Relaxed surfaces of KTbS2 (R-3m)

Miller indices refer to the conventional cell with roughly a = 4.1 Å, c = 22.0 Å. A slab's termination, or an adsorbate's site, needn't be the most stable one. Unless it was free, the lattice is the bulk crystal's, which may come from another functional.

A (10-14) slab (5 K, 10 S and 5 Tb atoms), relaxed in r2SCAN:
20
Lattice="4.0563 0 0 0 8.6893 0 0 0 27.7622" pbc="T T F"
K 2.028 2.984 7.764
S 0 5.499 7.791
S 0 0.481 8.138
Tb 2.028 7.246 8.181
S 2.028 7.368 10.817
Tb 0 0.608 10.901
K 0 4.878 10.912
S 2.028 2.459 11.088
S 0 0.572 13.684
Tb 2.028 2.451 13.881
K 2.028 6.796 13.881
S 0 4.33 14.079
S 2.028 2.444 16.674
K 0 0.024 16.85
Tb 0 4.294 16.861
S 2.028 6.224 16.945
S 0 4.421 19.624
Tb 2.028 6.346 19.581
K 2.028 1.919 19.998
S 0 8.092 19.971

A (10-17) slab (14 K, 28 S and 14 Tb atoms), relaxed in r2SCAN:
56
Lattice="8.1126 0 0 -2.0281 10.9887 0 0 0 31.9379" pbc="T T F"
K 6.084 10.561 7.751
S -0.02 8.526 8.656
S 4.077 8.526 8.657
Tb 2.027 6.755 9.199
S 0.012 4.924 9.297
S 4.045 4.945 9.311
Tb 6.087 6.719 9.255
K 2.065 2.658 10.083
K 6.047 2.657 10.079
S -0.001 0.33 10.861
S 4.057 0.326 10.943
Tb 0.016 9.476 11.239
Tb 4.041 9.474 11.24
S 2.026 7.594 11.705
S 6.086 7.6 11.741
K 0.004 5.233 12.497
K 4.051 5.239 12.501
S 2.027 2.932 13.291
S 6.085 2.934 13.287
Tb -0.001 1.073 13.597
Tb 4.057 1.063 13.604
S -0.009 10.196 13.926
S 4.066 10.194 13.929
K 2.026 7.88 14.833
K 6.086 7.882 14.843
S 0.002 5.548 15.669
S 4.055 5.545 15.653
Tb 2.03 3.675 15.971
Tb 6.082 3.678 15.967
S -0.002 1.806 16.269
S 4.058 1.808 16.285
K -0.002 10.46 17.095
K 4.058 10.462 17.105
S 2.019 8.148 18.009
S 6.094 8.146 18.012
Tb 0.001 6.28 18.341
Tb 4.056 6.29 18.334
S 6.085 4.422 18.647
S 2.027 4.42 18.651
K -0.004 2.12 19.441
K 4.061 2.115 19.437
S -0.002 10.742 20.197
S 4.058 10.748 20.232
Tb 2.044 8.868 20.698
Tb 6.069 8.866 20.699
S 4.055 7.027 20.995
S 0.001 7.023 21.077
K 2.066 4.697 21.859
K 6.048 4.695 21.855
S -0.012 2.429 22.641
S 4.068 2.408 22.627
Tb 2.026 0.635 22.682
Tb 6.086 0.598 22.739
S 2.008 9.816 23.281
S 6.105 9.816 23.282
K 0.001 7.781 24.187

A (0001) slab (4 K, 8 S and 4 Tb atoms), relaxed in r2SCAN:
16
Lattice="4.0563 0 0 0 7.0257 0 0 0 30.1978" pbc="T T F"
K 0 0.022 8.132
S 2.028 5.864 9.932
S 0 2.332 9.97
Tb 0 4.657 11.417
Tb 2.028 1.192 11.463
S 2.028 3.531 12.926
S 0 7.004 12.93
K 0 2.338 15.102
K 2.028 5.859 15.096
S 2.028 1.193 17.268
S 0 4.666 17.272
Tb 0 7.004 18.735
Tb 2.028 3.539 18.78
S 2.028 5.864 20.228
S 0 2.333 20.266
K 2.028 1.149 22.066

A (10-11) slab (10 K, 20 S and 10 Tb atoms), relaxed in r2SCAN:
40
Lattice="7.6845 0 0 2.1411 7.8249 0 0 0 32.9036" pbc="T T F"
K 2.454 7.765 7.671
S 2.909 1.27 8.557
S 3.934 5.268 8.605
Tb 4.691 2.937 9.655
Tb 5.818 6.803 9.697
S 5.963 0.49 10.361
S 6.954 4.382 10.435
K 1.022 1.872 11.101
K 2.052 5.696 11.123
S 3.796 3.152 12.135
S 4.879 7.09 12.146
Tb 4.951 0.751 12.981
Tb 5.993 4.665 12.993
S 7.05 2.279 13.899
S 8.118 6.186 13.897
K 2.129 3.62 14.735
K 3.202 7.537 14.723
S 3.864 1.046 15.517
S 4.921 4.961 15.537
Tb 5.983 2.568 16.452
Tb 7.054 6.481 16.452
S 7.046 0.176 17.366
S 8.103 4.09 17.386
K 2.154 1.516 18.168
K 3.222 5.424 18.181
S 4.917 2.857 19.005
S 5.99 6.775 19.007
Tb 5.974 0.472 19.911
Tb 7.016 4.385 19.923
S 8.171 1.984 20.769
S 9.228 5.871 20.757
K 3.26 3.264 21.803
K 4.371 7.265 21.78
S 5.013 0.754 22.468
S 6.004 4.646 22.543
Tb 7.276 2.199 23.249
Tb 8.29 6.158 23.207
S 1.373 3.866 24.347
S 2.49 7.693 24.299
K 3.97 5.196 25.233
